Relaxed structures from a DFT study of the aqueous cleavage of the Si-N bond of Si(NH2)2F-NHSiH3 (a cluster model of silicon nitride) by acid hydrolysis with H3O⁺; 2 further explicit waters

They can include metastable forms and fragments. Learned potentials proposed many of the starting structures.

The reactants' complex (1 F, 15 H, 3 N, 3 O and 2 Si atoms, charge +1, singlet), relaxed in B3LYP-D4 in a continuum of water:
24
pbc="F F F"
N -1.574 0.493 -0.187
Si -0.477 0.73 1.245
N -0.379 2.305 1.797
F -1.311 -0.093 2.353
N 0.993 0.06 0.79
Si 2.575 0.219 1.507
O -1.8 -2.306 -0.749
O 0.683 -1.543 -1.722
O -0.13 0.951 -2.566
H -1.128 0.834 -1.076
H -2.473 0.98 -0.081
H 0.248 2.99 1.383
H -1.091 2.73 2.386
H 0.97 -0.555 -0.038
H 3.207 -1.119 1.601
H 3.456 1.096 0.695
H 2.416 0.805 2.857
H -2.502 -2.622 -1.34
H -1.788 -0.517 -0.356
H -1.821 -2.906 0.014
H -0.163 -1.976 -1.468
H 1.211 -2.221 -2.169
H 0.589 1.594 -2.466
H 0.287 0.072 -2.41

The products' complex (1 F, 15 H, 3 N, 3 O and 2 Si atoms, charge +1, singlet), relaxed in B3LYP-D4 in a continuum of water:
24
pbc="F F F"
N 1.314 -0.948 -1.481
Si 1.547 -0.265 0.314
N 1.849 0.263 2.156
F 1.74 -1.814 0.805
N -1.819 0.477 -1.562
Si -2.935 -0.864 -1.385
O -1.468 1.364 2.495
O 0.054 0.393 0.388
O 2.875 0.541 -0.24
H 0.538 -1.615 -1.558
H 2.152 -1.444 -1.802
H 1.142 -0.141 2.78
H 1.801 1.279 2.293
H -0.601 0.399 -0.387
H -4.057 -0.848 -2.36
H -3.487 -0.801 -0.012
H -2.153 -2.109 -1.573
H 2.761 -0.043 2.516
H -0.906 1.046 1.754
H -2.229 1.399 -1.39
H 1.138 -0.207 -2.169
H -1.346 0.522 -2.469
H -1.308 2.319 2.531
H 3.397 1.097 0.357

An intermediate (1 F, 15 H, 3 N, 3 O and 2 Si atoms, charge +1, singlet), relaxed in B3LYP-D4 in a continuum of water:
24
pbc="F F F"
N 0.212 -1.252 0.625
Si 0.317 -0.494 -1.163
N 0.445 0.017 -3.045
F 0.986 -1.929 -1.618
N 1.36 0.787 -0.687
Si 2.009 1.407 0.802
O -1.182 0.435 2.601
O -1.313 -0.365 -1.309
O -3.048 -0.446 0.754
H -0.369 -2.098 0.599
H 1.123 -1.556 0.983
H -0.098 -0.627 -3.629
H 1.404 -0.001 -3.409
H 1.632 1.399 -1.459
H 3.218 2.197 0.469
H 2.37 0.292 1.712
H 1.056 2.289 1.526
H 0.072 0.954 -3.229
H -1.205 0.169 3.533
H -1.008 1.39 2.613
H -0.213 -0.644 1.347
H -2.496 -0.136 1.508
H -1.925 -0.455 -0.532
H -3.347 -1.333 1.008

An intermediate (1 F, 15 H, 3 N, 3 O and 2 Si atoms, charge +1, singlet), relaxed in B3LYP-D4 in a continuum of water:
24
pbc="F F F"
N -0.382 2.74 -0.301
Si 0.419 1.054 0.25
N 1.007 0.752 -1.34
F 1.367 1.893 1.289
N -1.066 0.454 0.857
Si -1.397 -0.842 1.965
O 1.201 -2.624 -0.478
O -0.446 -1.522 -2.334
O 1.281 -0.5 0.892
H -1.1 2.637 -1.029
H -0.834 3.22 0.486
H 1.85 0.192 -1.453
H 0.985 1.487 -2.044
H -1.902 0.982 0.607
H -2.847 -0.761 2.274
H -1.115 -2.183 1.395
H -0.634 -0.714 3.232
H 1.277 -1.393 0.351
H 0.788 -3.341 0.03
H 0.544 -2.381 -1.183
H -1.375 -1.504 -2.056
H -0.08 -0.643 -2.063
H 2.144 -0.398 1.325
H 0.316 3.395 -0.672

An intermediate (1 F, 15 H, 3 N, 3 O and 2 Si atoms, charge +1, singlet), relaxed in B3LYP-D4 in a continuum of water:
24
pbc="F F F"
N 1.826 0.949 -0.256
Si 0.14 -0.001 -0.097
N -1.631 -0.824 -0.233
F 0.591 -0.91 -1.456
N 0.752 -1.198 1.043
Si 1.479 -2.713 0.689
O -2.3 2.714 -0.23
O -0.45 1.175 1.011
O -0.485 1.275 -1.455
H 2.549 0.367 -0.69
H 1.766 1.809 -0.81
H -2.318 -0.286 -0.769
H -1.582 -1.752 -0.665
H 0.703 -0.968 2.034
H 2.736 -2.601 -0.104
H 1.814 -3.377 1.977
H 0.583 -3.625 -0.076
H -2.03 -0.958 0.701
H -1.766 2.334 0.508
H -0.507 0.887 1.932
H 2.176 1.214 0.669
H -2.148 3.671 -0.196
H -1.228 1.897 -1.187
H -0.671 0.919 -2.339

An intermediate (1 F, 15 H, 3 N, 3 O and 2 Si atoms, charge +1, singlet), relaxed in B3LYP-D4 in a continuum of water:
24
pbc="F F F"
N 1.001 -1.711 0.326
Si 0.71 0.229 0.199
N 2.053 0.378 1.615
F 1.974 0.244 -0.937
N -0.526 -0.106 -1.297
Si -1.455 1.331 -1.882
O -2.452 -1.748 0.445
O 0.478 1.924 0.123
O -0.557 0.014 1.347
H 1.983 -1.957 0.165
H 0.464 -2.266 -0.347
H 3.004 0.147 1.306
H 2.087 1.344 1.955
H -0.007 -0.513 -2.085
H -2.242 1.873 -0.762
H -0.52 2.297 -2.484
H -2.371 0.812 -2.927
H 1.853 -0.205 2.434
H -1.211 -0.829 -1.02
H 1.136 2.402 -0.4
H 0.748 -2.074 1.251
H -3.324 -1.326 0.416
H -0.952 0.846 1.641
H -1.873 -1.104 0.919

An intermediate (1 F, 15 H, 3 N, 3 O and 2 Si atoms, charge +1, singlet), relaxed in B3LYP-D4 in a continuum of water:
24
pbc="F F F"
N 2.044 1.046 0.782
Si 0.997 -0.54 0.322
N -0.064 -0.245 1.639
F 2.373 -1.41 0.497
N 0.077 -2.21 -0.148
Si -1.446 -2.035 -1.126
O -1.777 1.925 0.631
O 0.703 -0.006 -1.204
O 0.027 2.598 -1.345
H 2.807 1.19 0.112
H 2.484 0.981 1.707
H -0.697 -0.964 1.986
H 0.228 0.351 2.412
H -0.089 -2.775 0.696
H -2.163 -0.843 -0.643
H -1.056 -1.94 -2.543
H -2.242 -3.258 -0.881
H 0.55 0.964 -1.354
H -2.59 1.557 0.251
H -1.289 1.142 0.979
H 1.493 1.912 0.779
H 0.746 -2.772 -0.691
H -0.703 2.475 -0.688
H -0.41 2.857 -2.17
